Relaxed structures: P42/mnm MoO2(001) on Pmn21 AgCd2GaS4(100)

2 cells of MoO2(001) on 1 of AgCd2GaS4(100), with [1-10] along [001]; the film is strained by −0.6% and −4.9% in the plane and +3.6% along its normal. The learned potential PET-MAD placed the film on the substrate, for up to three pairs of terminations. DFT then relaxed up to 6 Å on each side of the interface, with the rest of the substrate held and the rest of the film rigid, and the same atoms of each slab alone.

The interface (6 Ag, 12 Cd, 6 Ga, 18 Mo, 36 O and 24 S atoms), relaxed in r2SCAN+rVV10:
102
Lattice="6.6091 0 0 0 6.9023 0 0 0 50.4" pbc="T T F"
S 2.26 1.436 7.313
S 5.91 5.937 7.409
Ga 0.283 0.88 8.04
Ag 3.529 6.31 8.021
Cd 0.031 4.655 9.442
Cd 3.299 2.227 9.465
S 5.863 2.232 9.492
S 2.572 4.667 9.695
S 2.583 0.946 11.562
S 5.599 5.622 11.565
Ga 3.32 5.684 11.589
Ag 0.047 1.029 11.654
S 2.567 4.667 13.48
Cd 3.335 2.244 13.595
Cd 0.03 4.659 13.64
S 5.872 2.236 13.755
Ga 0.011 1.214 15.651
S 2.287 1.226 15.651
Ag 3.312 5.79 15.651
S 5.847 5.974 15.651
S 5.872 2.236 17.547
Cd 3.335 2.244 17.707
Cd 0.03 4.659 17.663
S 2.567 4.667 17.823
S 2.542 0.928 19.719
Ag 0.008 1.112 19.719
Ga 3.316 5.688 19.719
S 5.591 5.676 19.719
S 2.567 4.667 21.615
Cd 3.335 2.244 21.73
Cd 0.03 4.659 21.775
S 5.872 2.236 21.89
Ga 0.011 1.214 23.786
S 2.287 1.226 23.786
Ag 3.312 5.79 23.786
S 5.847 5.974 23.786
S 5.862 2.255 25.646
Cd 0.038 4.68 25.818
Cd 3.33 2.239 25.858
S 2.568 4.663 25.934
Ag 0.085 0.809 27.516
Ga 3.3 5.686 27.83
S 2.587 0.931 27.891
S 5.567 5.511 27.953
S 2.479 4.568 29.617
S 5.988 1.978 29.655
Cd 3.436 1.949 30.044
Cd 6.558 4.56 30.065
O 3.331 0.216 31.794
O 6.566 6.486 31.791
Mo 6.501 1.409 31.854
O 3.369 3.129 31.939
Mo 3.345 5.177 31.925
O 6.55 3.53 32
O 1.841 5.093 33.069
O 1.313 1.558 33.231
O 4.779 5.151 33.185
O 5.247 1.51 33.319
Mo 3.274 1.681 33.273
Mo 0.012 4.936 33.416
Mo 3.288 5.114 34.456
O 3.254 0.12 34.563
O 3.285 3.168 34.576
O 0.003 3.475 34.701
O 0.035 6.532 34.675
Mo 0.004 1.534 34.825
Mo 3.293 1.633 35.824
O 1.946 5.052 35.94
O 4.643 5.066 35.925
Mo 6.601 5.025 35.971
O 1.467 1.601 36.143
O 5.134 1.582 36.119
O 3.296 0.107 37.417
Mo 6.6 1.589 37.419
O 3.298 3.071 37.415
O 6.601 3.558 37.417
Mo 3.296 5.04 37.419
O 6.603 6.522 37.415
O 1.378 1.585 38.836
O 5.213 1.591 38.836
O 1.908 5.042 38.836
O 4.683 5.036 38.836
Mo 3.297 1.587 39.045
Mo 6.602 5.038 39.045
O 3.301 0.087 40.328
Mo 6.603 1.586 40.336
O 3.29 3.085 40.329
O 6.605 3.538 40.328
Mo 3.298 5.037 40.336
O 6.595 6.537 40.329
O 1.435 1.58 41.628
O 5.156 1.591 41.624
O 1.852 5.042 41.624
O 4.74 5.031 41.628
Mo 3.297 1.584 41.696
Mo 6.602 5.036 41.696
Mo 6.599 1.587 42.862
Mo 3.294 5.038 42.862
O 3.29 3.196 43.09
O 6.603 3.431 43.092
O 6.595 6.647 43.09
O 3.298 6.882 43.092

The strained slab of P42/mnm MoO2(001) alone (18 Mo and 36 O atoms), relaxed in r2SCAN+rVV10:
54
Lattice="6.6091 0 0 0 6.9023 0 0 0 25.92" pbc="T T F"
O 3.311 4.633 6.635
O 3.301 0.437 7.936
O 0.004 3.567 8.041
Mo 3.296 5.549 8.049
O 0.022 6.61 8.042
Mo 0.015 1.627 8.159
O 5.099 1.73 9.267
O 1.534 1.762 9.272
Mo 0.008 5.045 9.3
O 2.035 5.006 9.398
O 4.591 5.037 9.373
Mo 3.316 1.564 9.734
Mo 0.012 1.633 10.632
O 0 3.557 10.694
O 0.019 6.588 10.666
O 3.309 0.056 10.898
O 3.329 3.115 10.915
Mo 3.317 5.024 11.035
Mo 0.011 5.077 11.911
O 1.354 1.605 12.085
O 5.279 1.591 12.085
Mo 3.317 1.605 12.242
O 1.825 5.038 12.313
O 4.809 5.056 12.317
O 3.316 0.116 13.6
Mo 0.011 1.598 13.601
O 3.318 3.081 13.598
O 0.012 3.568 13.6
Mo 3.316 5.049 13.601
O 0.014 6.532 13.598
O 1.398 1.595 15.019
O 5.233 1.6 15.019
O 4.703 5.046 15.019
O 1.928 5.051 15.019
Mo 3.317 1.596 15.228
Mo 0.012 5.047 15.228
O 3.321 0.097 16.51
Mo 0.013 1.595 16.519
O 3.31 3.095 16.511
O 0.016 3.548 16.51
Mo 3.318 5.046 16.519
O 0.006 6.546 16.511
O 1.455 1.59 17.811
O 5.176 1.6 17.806
O 4.76 5.041 17.811
O 1.872 5.051 17.806
Mo 3.317 1.594 17.878
Mo 0.012 5.045 17.878
Mo 0.01 1.596 19.045
Mo 3.314 5.047 19.045
O 3.31 3.205 19.273
O 0.014 3.44 19.275
O 0.005 6.657 19.273
O 3.318 6.891 19.275

The interface (6 Ag, 12 Cd, 6 Ga, 18 Mo, 36 O and 24 S atoms), relaxed in r2SCAN+rVV10:
102
Lattice="6.6091 0 0 0 6.9023 0 0 0 50.4" pbc="T T F"
S 2.684 4.896 7.193
S 5.941 2.275 7.752
Cd 0.461 4.504 8.048
Cd 3.536 2.828 8.121
Ag 3.234 5.634 9.538
Ga 0.045 1.249 9.633
S 2.342 1.209 9.63
S 5.837 6.006 9.644
S 5.892 2.262 11.548
Cd 3.35 2.215 11.71
Cd 0.034 4.694 11.652
S 2.581 4.654 11.808
S 2.542 0.928 13.71
Ag 0.008 1.112 13.71
Ga 3.316 5.688 13.71
S 5.591 5.676 13.71
S 2.567 4.667 15.606
Cd 3.335 2.244 15.721
Cd 0.03 4.659 15.766
S 5.872 2.236 15.881
Ga 0.011 1.214 17.777
S 2.287 1.226 17.777
Ag 3.312 5.79 17.777
S 5.847 5.974 17.777
S 5.872 2.236 19.673
Cd 3.335 2.244 19.833
Cd 0.03 4.659 19.788
S 2.567 4.667 19.948
S 2.542 0.928 21.845
Ag 0.008 1.112 21.845
Ga 3.316 5.688 21.845
S 5.591 5.676 21.845
S 2.567 4.667 23.741
Cd 3.335 2.244 23.856
Cd 0.03 4.659 23.901
S 5.872 2.236 24.016
Ga 0.011 1.192 25.894
S 2.289 1.248 25.915
S 5.786 5.967 25.868
Ag 3.22 5.756 26.02
S 5.883 2.169 27.806
Cd 3.389 2.521 27.819
Cd 0.017 4.602 27.79
S 2.456 4.794 28.287
S 2.516 1.144 29.75
Ag 6.53 0.787 29.815
S 5.449 5.262 29.891
Ga 3.334 5.933 30.154
Mo 3.189 1.688 31.973
O 0.005 2.95 31.977
O 3.248 3.479 31.98
Mo 0.014 4.827 32.039
O 3.17 6.357 31.951
O 0.078 6.838 32.048
O 5.135 4.952 33.215
Mo 6.573 1.392 33.318
O 4.599 1.458 33.339
O 1.429 4.85 33.338
O 1.931 1.536 33.426
Mo 3.284 4.963 33.494
Mo 6.564 4.873 34.597
O 6.526 2.958 34.671
O 6.585 6.814 34.678
O 3.324 3.424 34.775
O 3.26 6.47 34.773
Mo 3.289 1.497 34.923
Mo 6.577 1.443 35.902
O 1.332 4.899 36.047
Mo 3.27 4.938 36.058
O 5.203 4.931 36.056
O 4.756 1.44 36.241
O 1.802 1.476 36.221
Mo 3.272 1.472 37.513
O 6.577 2.954 37.512
O 3.274 3.44 37.51
Mo 6.576 4.923 37.513
O 3.272 6.405 37.512
O 6.578 6.892 37.51
O 1.884 1.47 38.931
O 4.659 1.475 38.931
O 1.354 4.926 38.931
O 5.189 4.921 38.931
Mo 6.577 1.474 39.14
Mo 3.273 4.925 39.14
Mo 3.274 1.475 40.431
O 6.581 2.973 40.422
O 3.266 3.426 40.423
Mo 6.578 4.926 40.431
O 3.277 6.424 40.422
O 6.571 6.877 40.423
O 1.827 1.469 41.719
O 4.715 1.48 41.723
O 1.411 4.931 41.723
O 5.132 4.921 41.719
Mo 6.577 1.476 41.79
Mo 3.273 4.927 41.79
Mo 3.27 1.474 42.957
Mo 6.575 4.925 42.957
O 6.579 3.081 43.187
O 3.266 3.316 43.185
O 3.274 6.532 43.187
O 6.57 6.767 43.185
